Relaxed surfaces of GaTaW11S18Se6 (P63/mcm)

Miller indices refer to the conventional cell with roughly a = 11.1 Å, c = 13.9 Å. A slab's termination, or an adsorbate's site, needn't be the most stable one. Unless it was free, the lattice is the bulk crystal's, which may come from another functional.

A (10-11) slab (4 Ga, 72 S, 24 Se, 4 Ta and 44 W atoms), relaxed in r2SCAN+rVV10 with the first 62 atoms held:
148
Lattice="11.1374 0 0 5.5687 16.8682 0 0 0 30.7484" pbc="T T F"
S 6.526 5.22 12.274
S 12.055 5.2 12.313
S 7.413 13.627 12.323
Se 13 13.739 12.41
Ta 5.569 3 12.748
W 11.17 3 12.748
W 8.369 11.45 12.725
W 13.938 11.418 12.771
Se 7.432 9.128 13.086
S 0.918 0.799 13.183
S 6.526 0.779 13.221
S 12.982 9.24 13.173
S 3.654 4.272 13.635
S 4.642 12.718 13.627
S 10.211 12.703 13.648
Se 9.295 4.393 13.719
W 5.555 10.533 14.041
W 2.75 2.078 14.07
W 8.374 2.065 14.089
W 11.137 10.515 14.067
Se 9.274 16.63 14.424
S 10.219 8.323 14.489
S 4.611 8.352 14.457
S 14.862 16.75 14.499
Ga 5.569 5.838 14.726
S 6.526 3.324 14.995
S 12.055 3.353 14.963
S 12.982 11.794 14.953
Se 7.432 11.914 15.028
W 5.582 1.143 15.411
W 11.137 1.161 15.385
W 8.387 9.598 15.382
W 13.901 9.611 15.363
Se 12.98 7.283 15.733
S 7.483 7.404 15.818
S 6.495 15.841 15.804
S 12.064 15.826 15.825
S 4.611 10.896 16.231
S 9.293 2.435 16.279
S 10.219 10.877 16.269
Se 3.706 2.548 16.366
W 2.768 0.226 16.727
W 8.337 0.258 16.681
Ta 5.569 8.676 16.704
W 11.105 8.676 16.704
Se 14.843 14.805 17.042
S 10.219 6.476 17.14
S 9.293 14.917 17.129
S 4.611 6.456 17.178
S 0.926 1.526 17.584
S 6.495 1.512 17.605
S 7.483 9.948 17.591
Se 12.98 10.069 17.675
W 2.764 7.741 18.046
W 8.387 7.755 18.027
W 5.582 16.209 17.997
W 11.137 16.191 18.023
Se 7.432 5.438 18.381
S 6.526 14.028 18.414
S 12.055 13.999 18.446
S 1.844 5.558 18.456
Ga 5.569 11.514 18.683
Se 8.905 6.64 6.611
S 10.31 14.83 6.625
S 3.363 7.093 7.253
S 15.736 15.418 7.449
Se 7.392 12.862 7.735
S 11.942 4.493 7.835
S 6.608 4.534 7.909
S 12.976 13.051 7.886
W 10.869 6.519 7.971
W 8.55 14.978 8.005
W 2.444 5.928 8.774
Ta 11.098 14.126 8.848
W 8.46 5.722 8.909
W 5.7 14.321 8.885
Se 3.696 3.688 9.013
S 9.271 3.524 9.239
S 4.632 12.158 9.177
S 10.179 11.93 9.28
S 6.719 7.063 9.706
S 12.845 15.615 9.695
Ga 5.244 0.165 9.798
S 11.917 7.242 9.876
Se 7.413 15.871 9.95
W 5.685 4.892 10.039
W 13.895 13.352 10.088
W 11.112 4.799 10.158
W 8.334 13.246 10.151
Se 13.03 11.009 10.446
S 0.944 2.633 10.534
S 6.491 2.669 10.515
S 7.393 11.075 10.538
Se 3.74 6.316 10.936
S 15.741 14.615 11.009
S 9.324 6.108 11.087
S 10.165 14.507 11.089
W 8.358 3.914 11.432
W 2.745 3.958 11.399
W 5.573 12.39 11.424
W 11.128 12.329 11.47
Se 9.293 1.593 11.784
S 3.667 1.759 11.838
S 4.652 10.193 11.83
S 10.211 10.144 11.869
S 3.719 0.6 18.914
S 4.617 9.029 18.948
S 10.232 8.982 18.949
Se 9.264 0.688 19.007
W 5.559 6.834 19.341
W 8.371 15.28 19.306
W 11.149 6.778 19.374
W 13.88 15.232 19.365
Se 9.299 12.904 19.513
S 4.625 4.618 19.632
S 10.222 4.54 19.822
S 14.803 13.004 19.808
S 6.506 16.526 20.219
S 12.058 16.536 20.232
S 12.973 8.079 20.256
Se 7.467 8.153 20.344
W 2.827 5.913 20.589
W 11.123 14.347 20.575
W 8.282 5.77 20.743
Ta 5.605 14.269 20.677
S 11.927 11.97 20.938
Se 2.02 3.415 20.981
S 7.298 3.639 21
S 6.532 12.004 20.952
S 4.629 7.206 21.543
S 10.229 6.983 21.648
Se 9.274 15.722 21.65
S 14.776 15.451 21.655
W 5.425 4.999 21.802
W 8.578 13.368 21.786
W 11.264 4.869 21.911
W 13.656 13.293 21.909
W 10.726 12.613 22.802
Ga 5.884 16.729 22.841
W 3.366 4.167 22.897
S 7.311 6.143 22.851
S 6.579 14.379 22.92
S 11.936 14.59 22.948
Se 13.132 6.202 23.073
S 10.288 3.703 23.382
Se 14.818 12.099 23.414
S 8.79 11.852 23.653
S 5.265 3.488 23.785

A (11-22) slab (6 Ga, 108 S, 36 Se, 6 Ta and 66 W atoms), relaxed in r2SCAN+rVV10 with the first 83 atoms held:
222
Lattice="17.7636 0 0 0 19.2905 0 0 0 27.8106" pbc="T T F"
S 5.231 1.615 11.657
S 5.226 4.81 11.664
S 5.202 7.987 11.684
S 5.202 11.303 11.684
S 5.226 14.481 11.664
S 5.231 17.675 11.657
S 1.095 0 11.841
Se 0.948 3.227 11.788
Se 0.935 9.645 11.804
Se 0.948 16.064 11.788
S 1.047 6.425 11.892
S 1.047 12.865 11.892
Ga 16.171 0 12.135
W 2.87 1.612 12.109
W 2.859 4.851 12.123
W 11.72 4.851 12.148
W 11.743 8.01 12.119
Ga 7.289 9.645 12.135
W 11.743 11.28 12.119
W 2.859 14.44 12.123
W 11.72 14.44 12.148
W 2.87 17.679 12.109
W 11.709 1.612 12.162
W 2.835 8.01 12.151
W 2.835 11.28 12.151
W 11.709 17.679 12.162
S 13.484 0 12.43
S 13.532 6.425 12.379
S 13.532 12.865 12.379
Se 13.631 3.227 12.482
Se 13.644 9.645 12.466
Se 13.631 16.064 12.482
S 9.348 1.615 12.613
S 9.353 4.81 12.607
S 9.377 7.987 12.586
S 9.377 11.303 12.586
S 9.353 14.481 12.607
S 9.348 17.675 12.613
S 3.511 0 13.785
S 3.472 6.425 13.843
S 3.472 12.865 13.843
Se 3.594 3.227 13.918
Se 3.581 9.645 13.933
Se 3.594 16.064 13.918
S 17.078 8.03 14.044
S 17.078 11.261 14.044
S 17.058 1.658 14.078
S 17.073 4.835 14.05
S 17.073 14.455 14.05
S 17.058 17.633 14.078
Ta 1.103 0 14.304
W 10.005 0 14.279
W 1.094 3.247 14.315
W 9.984 3.215 14.304
W 1.103 6.43 14.304
W 9.993 6.398 14.294
W 1.082 9.645 14.33
Ta 9.984 9.645 14.304
W 1.103 12.86 14.304
W 9.993 12.892 14.294
W 1.094 16.044 14.315
W 9.984 16.075 14.304
S 11.793 7.987 14.531
S 11.793 11.303 14.531
S 11.773 1.615 14.565
S 11.778 4.81 14.558
S 11.778 14.481 14.558
S 11.773 17.675 14.565
Se 7.506 0 14.675
Se 7.493 6.418 14.691
Se 7.493 12.872 14.691
S 7.616 3.22 14.765
S 7.576 9.645 14.823
S 7.616 16.071 14.765
S 1.711 1.658 16.022
S 1.734 4.835 16.002
S 1.74 8.03 15.995
S 1.74 11.261 15.995
S 1.734 14.455 16.002
S 1.711 17.633 16.022
Se 15.207 0 16.142
Se 15.22 6.418 16.126
Se 15.22 12.872 16.126
S 15.397 3.208 6.475
S 15.397 16.082 6.475
Se 16.771 6.368 6.737
Se 16.771 12.923 6.737
S 15.89 9.645 6.788
Se 4.942 6.408 7.331
Se 4.942 12.883 7.331
Se 4.963 0 7.421
Se 17.05 0 7.537
S 4.545 9.645 7.472
S 4.602 3.193 7.556
S 4.602 16.098 7.556
Ga 10.695 0 7.877
W 15.159 1.476 7.937
Ga 1.651 9.645 7.896
S 8.165 9.645 7.853
W 15.159 17.814 7.937
S 8.187 3.266 8.013
W 15.145 5.06 8.002
W 15.2 7.754 8.029
W 15.2 11.537 8.029
W 15.145 14.231 8.002
S 8.187 16.025 8.013
S 12.841 1.619 8.185
S 12.852 4.882 8.2
S 12.921 8.016 8.206
S 12.921 11.275 8.206
S 12.852 14.409 8.2
S 12.841 17.671 8.185
W 6.315 8.304 8.263
W 6.315 10.987 8.263
W 6.362 1.889 8.403
W 6.3 4.567 8.415
W 6.3 14.724 8.415
W 6.362 17.402 8.403
S 2.798 1.584 9.693
S 2.827 4.823 9.702
S 2.767 7.974 9.714
S 2.767 11.317 9.714
S 2.827 14.468 9.702
S 2.798 17.706 9.693
Se 7.288 0 9.842
Se 7.282 6.526 9.761
Se 7.282 12.764 9.761
W 13.482 3.237 9.936
W 13.55 9.645 9.936
W 13.482 16.053 9.936
W 4.6 0 10.003
Ta 13.46 0 9.971
W 4.617 3.162 9.971
W 4.619 6.437 9.966
W 13.479 6.42 9.998
Ta 4.569 9.645 9.973
W 4.619 12.854 9.966
W 13.479 12.871 9.998
W 4.617 16.129 9.971
S 15.315 1.682 10.208
S 15.315 17.608 10.208
Se 10.992 3.23 10.35
S 15.332 4.83 10.266
S 15.358 8.009 10.282
Se 11.046 9.645 10.314
S 15.358 11.281 10.282
S 15.332 14.461 10.266
Se 10.992 16.061 10.35
S 11.104 6.43 10.423
S 11.104 12.86 10.423
S 11.044 0 10.484
S 15.321 3.204 16.189
S 15.323 9.645 16.201
S 15.321 16.087 16.189
Ga 3.462 0 16.37
W 17.123 4.789 16.45
W 17.123 14.502 16.45
W 8.231 1.642 16.457
W 17.104 1.619 16.489
W 8.236 4.785 16.462
W 8.231 8.047 16.495
W 17.125 8.043 16.454
W 8.231 11.244 16.495
W 17.125 11.247 16.454
W 8.236 14.506 16.462
W 8.231 17.648 16.457
W 17.104 17.671 16.489
S 10.035 3.203 16.713
S 10.035 16.088 16.713
Se 10.12 0 16.822
S 5.819 4.807 16.785
Se 10.14 6.427 16.815
S 10.035 9.645 16.762
Se 10.14 12.863 16.815
S 5.819 14.483 16.785
S 5.846 1.703 16.907
Ga 12.843 9.645 16.868
S 5.846 17.587 16.907
S 5.815 8.005 16.991
S 5.815 11.286 16.991
S 17.703 3.213 18.177
S 17.708 9.645 18.182
S 17.703 16.078 18.177
Se 0.026 0 18.314
Se 0.036 6.422 18.271
Se 0.036 12.868 18.271
S 13.531 1.609 18.395
S 13.544 4.779 18.359
S 13.418 8.035 18.445
S 13.418 11.256 18.445
S 13.544 14.512 18.359
S 13.531 17.681 18.395
S 3.751 0 18.524
W 6.574 6.247 18.489
W 6.574 13.043 18.489
Ta 6.325 0 18.641
W 15.283 0 18.65
W 15.323 3.197 18.598
W 6.464 3.391 18.6
W 15.302 6.353 18.627
W 6.499 9.645 18.598
W 15.302 12.937 18.627
W 6.464 15.9 18.6
W 15.323 16.093 18.598
Ta 15.328 9.645 18.708
S 8.178 1.643 18.882
S 8.367 4.768 18.891
S 8.367 14.522 18.891
S 8.178 17.648 18.882
S 8.207 7.997 18.958
S 8.207 11.294 18.958
S 5.259 5.152 19.931
S 5.259 14.139 19.931
S 15.796 1.618 20.324
Se 5.439 1.904 20.273
S 15.892 4.765 20.289
Se 5.053 9.645 20.325
S 15.892 14.526 20.289
Se 5.439 17.387 20.273
S 15.796 17.673 20.324
S 15.615 7.927 20.366
S 15.615 11.363 20.366

A (11-22) slab (6 Ga, 108 S, 36 Se, 6 Ta and 66 W atoms), relaxed in r2SCAN+rVV10 with the first 83 atoms held:
222
Lattice="17.7636 0 0 0 19.2905 0 0 0 27.8106" pbc="T T F"
S 5.231 1.615 11.657
S 5.226 4.81 11.664
S 5.202 7.987 11.684
S 5.202 11.303 11.684
S 5.226 14.481 11.664
S 5.231 17.675 11.657
S 1.095 0 11.841
Se 0.948 3.227 11.788
Se 0.935 9.645 11.804
Se 0.948 16.064 11.788
S 1.047 6.425 11.892
S 1.047 12.865 11.892
Ga 16.171 0 12.135
W 2.87 1.612 12.109
W 2.859 4.851 12.123
W 11.72 4.851 12.148
W 11.743 8.01 12.119
Ga 7.289 9.645 12.135
W 11.743 11.28 12.119
W 2.859 14.44 12.123
W 11.72 14.44 12.148
W 2.87 17.679 12.109
W 11.709 1.612 12.162
W 2.835 8.01 12.151
W 2.835 11.28 12.151
W 11.709 17.679 12.162
S 13.484 0 12.43
S 13.532 6.425 12.379
S 13.532 12.865 12.379
Se 13.631 3.227 12.482
Se 13.644 9.645 12.466
Se 13.631 16.064 12.482
S 9.348 1.615 12.613
S 9.353 4.81 12.607
S 9.377 7.987 12.586
S 9.377 11.303 12.586
S 9.353 14.481 12.607
S 9.348 17.675 12.613
S 3.511 0 13.785
S 3.472 6.425 13.843
S 3.472 12.865 13.843
Se 3.594 3.227 13.918
Se 3.581 9.645 13.933
Se 3.594 16.064 13.918
S 17.078 8.03 14.044
S 17.078 11.261 14.044
S 17.058 1.658 14.078
S 17.073 4.835 14.05
S 17.073 14.455 14.05
S 17.058 17.633 14.078
Ta 1.103 0 14.304
W 10.005 0 14.279
W 1.094 3.247 14.315
W 9.984 3.215 14.304
W 1.103 6.43 14.304
W 9.993 6.398 14.294
W 1.082 9.645 14.33
Ta 9.984 9.645 14.304
W 1.103 12.86 14.304
W 9.993 12.892 14.294
W 1.094 16.044 14.315
W 9.984 16.075 14.304
S 11.793 7.987 14.531
S 11.793 11.303 14.531
S 11.773 1.615 14.565
S 11.778 4.81 14.558
S 11.778 14.481 14.558
S 11.773 17.675 14.565
Se 7.506 0 14.675
Se 7.493 6.418 14.691
Se 7.493 12.872 14.691
S 7.616 3.22 14.765
S 7.576 9.645 14.823
S 7.616 16.071 14.765
S 1.711 1.658 16.022
S 1.734 4.835 16.002
S 1.74 8.03 15.995
S 1.74 11.261 15.995
S 1.734 14.455 16.002
S 1.711 17.633 16.022
Se 15.207 0 16.142
Se 15.22 6.418 16.126
Se 15.22 12.872 16.126
S 15.464 3.187 6.492
S 15.464 16.104 6.492
Se 16.689 6.375 6.591
Se 16.689 12.916 6.591
S 15.859 9.645 6.781
Ga 0.449 9.645 7.198
Se 4.964 0 7.375
Se 4.93 6.416 7.357
Se 4.93 12.875 7.357
S 4.569 9.645 7.486
Se 17.091 0 7.572
S 4.578 3.207 7.556
S 4.578 16.084 7.556
Ga 10.741 0 7.861
W 15.182 1.465 7.943
S 8.175 3.215 7.91
S 8.181 9.645 7.901
S 8.175 16.076 7.91
W 15.182 17.826 7.943
W 15.136 5.077 8
W 15.161 7.673 8.006
W 15.161 11.617 8.006
W 15.136 14.213 8
S 12.861 1.615 8.182
S 12.85 4.866 8.202
S 12.892 8.014 8.209
S 12.892 11.277 8.209
S 12.85 14.424 8.202
S 12.861 17.675 8.182
W 6.325 8.309 8.29
W 6.325 10.982 8.29
W 6.338 1.879 8.37
W 6.326 4.551 8.362
W 6.326 14.74 8.362
W 6.338 17.411 8.37
S 2.818 1.598 9.692
S 2.811 4.829 9.701
S 2.775 7.985 9.713
S 2.775 11.306 9.713
S 2.811 14.461 9.701
S 2.818 17.692 9.692
Se 7.274 0 9.814
Se 7.268 6.455 9.765
Se 7.268 12.835 9.765
W 13.482 3.229 9.939
W 13.542 9.645 9.929
W 13.482 16.062 9.939
W 4.606 0 9.992
Ta 13.465 0 9.975
W 4.619 3.215 9.971
W 4.599 6.417 9.984
W 13.463 6.42 10
Ta 4.564 9.645 9.977
W 4.599 12.873 9.984
W 13.463 12.871 10
W 4.619 16.076 9.971
S 15.322 1.681 10.215
S 15.322 17.609 10.215
Se 10.991 3.227 10.347
S 15.326 4.837 10.263
S 15.351 8 10.256
Se 11.042 9.645 10.317
S 15.351 11.29 10.256
S 15.326 14.454 10.263
Se 10.991 16.063 10.347
S 11.093 6.428 10.427
S 11.093 12.862 10.427
S 11.045 0 10.482
S 15.322 3.204 16.184
S 15.328 9.645 16.199
S 15.322 16.087 16.184
Ga 3.423 0 16.369
W 8.233 1.64 16.458
W 17.104 1.621 16.49
W 8.238 4.785 16.462
W 17.123 4.789 16.451
W 8.231 8.047 16.495
W 17.126 8.043 16.453
W 8.231 11.243 16.495
W 17.126 11.248 16.453
W 8.238 14.505 16.462
W 17.123 14.502 16.451
W 8.233 17.65 16.458
W 17.104 17.67 16.49
S 10.035 3.203 16.714
S 10.035 16.087 16.714
Se 10.124 0 16.82
S 5.824 4.805 16.801
Se 10.14 6.427 16.816
S 10.034 9.645 16.762
Ga 12.857 9.645 16.83
Se 10.14 12.864 16.816
S 5.824 14.485 16.801
S 5.845 1.702 16.903
S 5.845 17.588 16.903
S 5.813 8.005 16.989
S 5.813 11.285 16.989
S 17.698 3.213 18.181
S 17.703 9.645 18.18
S 17.698 16.077 18.181
Se 0.023 0 18.316
S 13.538 4.78 18.341
Se 0.033 6.423 18.273
Se 0.033 12.868 18.273
S 13.538 14.511 18.341
S 13.53 1.611 18.38
S 13.41 8.039 18.423
S 13.41 11.251 18.423
S 13.53 17.679 18.38
S 3.763 0 18.52
W 6.57 6.261 18.499
W 6.57 13.029 18.499
Ta 6.325 0 18.624
W 15.315 3.195 18.592
W 6.465 3.352 18.601
W 15.295 6.353 18.626
W 6.5 9.645 18.596
W 15.295 12.938 18.626
W 6.465 15.938 18.601
W 15.315 16.095 18.592
W 15.281 0 18.652
Ta 15.317 9.645 18.709
S 8.186 1.632 18.886
S 8.354 4.764 18.893
S 8.354 14.526 18.893
S 8.186 17.659 18.886
S 8.212 7.999 18.959
S 8.212 11.292 18.959
S 5.267 5.171 19.943
S 5.267 14.119 19.943
S 15.804 1.619 20.318
Se 5.43 1.915 20.28
S 15.87 4.767 20.287
Se 5.052 9.645 20.322
S 15.87 14.524 20.287
Se 5.43 17.376 20.28
S 15.804 17.671 20.318
S 15.597 7.929 20.363
S 15.597 11.362 20.363

A (11-21) slab (6 Ga, 108 S, 36 Se, 6 Ta and 66 W atoms), relaxed in r2SCAN+rVV10 with the first 74 atoms held:
222
Lattice="17.7636 0 0 7.2893 16.1992 0 0 0 29.5913" pbc="T T F"
S 15.159 0.29 12.616
S 13.42 2.949 12.643
S 8.196 11.028 12.643
S 6.485 13.705 12.616
S 11.683 5.63 12.65
S 9.928 8.343 12.65
Ga 21.562 13.942 12.792
S 9.874 0.656 12.94
S 8.142 3.341 12.933
S 6.387 6.054 12.933
S 4.65 8.735 12.94
S 20.675 11.394 12.967
S 18.874 14.178 12.967
S 17.575 1.853 13.774
S 15.845 4.517 13.805
S 14.108 7.198 13.812
S 12.353 9.911 13.812
S 10.621 12.596 13.805
S 8.901 15.267 13.774
W 6.353 2.188 14.051
W 15.209 2.214 14.071
W 4.603 4.895 14.051
W 13.476 4.885 14.083
W 11.74 7.591 14.053
W 20.602 7.612 14.068
W 9.984 10.285 14.083
W 18.875 10.257 14.102
W 8.26 12.961 14.071
W 17.099 13.003 14.102
W 15.395 15.664 14.068
Ta 24.257 15.684 14.083
S 3.986 2.577 14.311
Se 19.867 5.202 14.304
Se 16.375 10.588 14.323
Se 12.897 15.982 14.304
S 18.235 7.956 14.374
S 14.738 13.364 14.374
Se 13.308 0.962 15.177
S 11.688 3.723 15.213
Se 9.83 6.356 15.159
S 8.191 9.131 15.213
Se 6.338 11.742 15.177
S 22.448 14.515 15.28
Ga 1.899 1.228 15.375
S 6.402 4.14 15.469
S 20.66 9.524 15.536
S 17.163 14.932 15.536
Se 8.253 1.494 15.572
Se 4.749 6.913 15.572
Se 19.021 12.299 15.591
Se 15.954 2.673 16.445
S 14.113 5.291 16.375
Se 12.476 8.067 16.427
S 10.616 10.699 16.375
Se 8.984 13.452 16.445
S 24.865 16.077 16.438
W 11.752 5.651 16.647
W 9.976 8.398 16.647
W 6.353 0.241 16.679
W 15.209 0.267 16.698
Ta 4.594 2.971 16.666
W 13.456 2.991 16.681
W 2.827 5.694 16.679
W 18.866 8.37 16.666
W 8.249 11.043 16.681
W 17.11 11.064 16.696
W 6.485 13.76 16.698
W 15.375 13.77 16.666
S 18.229 6.059 16.944
S 16.497 8.744 16.937
S 14.743 11.457 16.937
S 13.006 14.138 16.944
S 3.986 0.603 16.975
S 2.186 3.388 16.975
S 10.443 1.086 6.966
S 5.276 9.078 6.966
S 21.167 11.738 6.967
S 19.39 14.486 6.967
S 8.771 3.67 7.117
S 6.946 6.493 7.117
S 13.726 6.91 7.355
S 11.934 9.682 7.355
S 17.062 1.47 7.473
S 15.324 4.127 7.516
Ga 11.197 7.24 7.454
S 10.051 12.281 7.516
S 8.342 14.956 7.473
S 3.375 0.254 8.646
S 1.617 2.973 8.646
S 15.993 8.41 8.572
S 14.232 11.133 8.572
S 17.677 5.657 8.724
S 12.413 13.799 8.724
W 1.022 0.661 8.906
W 9.666 0.827 8.929
W 4.721 8.475 8.929
Ta 13.555 8.765 8.896
W 20.42 11.46 8.923
W 18.83 13.918 8.923
W 17.043 3.341 8.957
W 15.365 6.012 8.956
Se 19.975 8.973 9.02
W 11.788 11.545 8.956
W 10.041 14.171 8.957
Se 16.379 14.534 9.02
W 8.007 3.344 9.076
Se 5.526 3.573 9.094
W 6.335 5.929 9.076
S 18.063 11.68 9.14
S 7.349 1.015 9.184
S 3.941 6.285 9.184
Ga 16.011 10.353 9.899
S 15.22 2.185 10.047
Se 13.381 4.816 9.977
Se 9.883 10.227 9.977
S 8.238 12.983 10.047
Se 24.144 15.612 9.966
S 11.73 7.584 10.067
Se 22.499 10.694 10.192
Se 18.985 16.129 10.192
S 20.689 13.377 10.29
S 9.903 2.629 10.402
S 6.461 7.952 10.402
Se 8.337 5.39 10.454
Se 1.722 1.114 11.287
S 17.617 3.732 11.262
Se 15.993 6.497 11.338
S 14.129 9.136 11.284
Se 12.488 11.918 11.338
S 10.632 14.534 11.262
W 8.051 1.415 11.528
W 16.975 1.429 11.496
W 15.243 4.088 11.527
W 4.594 6.761 11.528
W 13.489 6.807 11.531
W 11.743 9.508 11.531
W 20.617 9.454 11.497
W 9.983 12.223 11.527
Ta 18.826 12.173 11.534
W 8.269 14.893 11.496
W 17.081 14.922 11.497
W 6.314 4.082 11.558
S 5.688 1.766 11.79
S 3.945 4.462 11.79
S 19.986 7.162 11.778
S 18.236 9.81 11.804
S 16.429 12.604 11.804
S 14.732 15.287 11.778
S 9.993 4.498 17.844
S 8.202 7.267 17.844
S 11.707 1.829 17.871
Ga 7.253 4.689 17.874
S 6.472 9.926 17.871
S 22.482 12.65 17.892
S 20.762 15.311 17.892
S 20.668 7.64 18.096
S 18.895 10.307 18.128
S 17.153 13.002 18.128
S 15.448 15.713 18.096
S 6.373 2.159 18.171
S 4.584 4.925 18.171
S 14.119 3.423 18.948
S 8.915 11.471 18.948
S 15.891 0.672 18.966
S 12.423 6.073 18.957
S 10.636 8.837 18.957
S 7.133 14.216 18.966
W 18.886 6.457 19.191
W 17.085 9.155 19.225
W 15.36 11.824 19.225
W 13.638 14.573 19.191
W 4.551 1.006 19.285
W 13.524 1.097 19.325
W 2.785 3.737 19.285
W 11.774 3.77 19.284
Ta 10.034 6.488 19.319
W 8.269 9.19 19.284
W 6.55 11.883 19.325
W 22.56 14.587 19.305
Se 16.324 6.705 19.434
Se 12.813 12.135 19.434
Se 1.995 1.29 19.457
S 18.136 4.129 19.482
S 14.64 9.467 19.457
S 11.208 14.844 19.482
S 22.413 10.655 20.331
S 18.914 16.067 20.331
S 8.149 5.269 20.379
S 6.39 0.279 20.744
S 2.876 5.713 20.744
Se 20.651 13.353 20.714
Se 9.848 2.537 20.764
Se 6.354 7.939 20.764
Se 19.02 8.483 20.803
S 17.095 11.054 20.784
Se 15.541 13.864 20.803
Se 4.619 2.987 20.925
S 14.463 1.7 21.574
W 12.126 1.783 21.555
W 10.086 4.888 21.629
W 18.688 4.864 21.596
W 17.315 6.988 21.631
W 8.596 7.192 21.629
W 6.601 10.326 21.555
S 7.485 12.492 21.574
W 22.912 12.529 21.628
W 13.478 12.922 21.631
W 12.104 15.046 21.596
W 20.828 15.753 21.628
W 2.673 1.728 21.722
Se 12.535 4.388 21.706
Se 9.145 9.631 21.706
Ta 15.246 9.858 21.661
Ga 11.74 7.591 21.839
Se 23.29 15.06 21.833
S 18.7 2.688 22.679
S 10.125 15.95 22.679
S 15.363 7.843 22.758
S 13.456 10.791 22.758
S 9.857 6.374 23.431
S 17.527 5.586 23.462
S 12.287 13.691 23.462
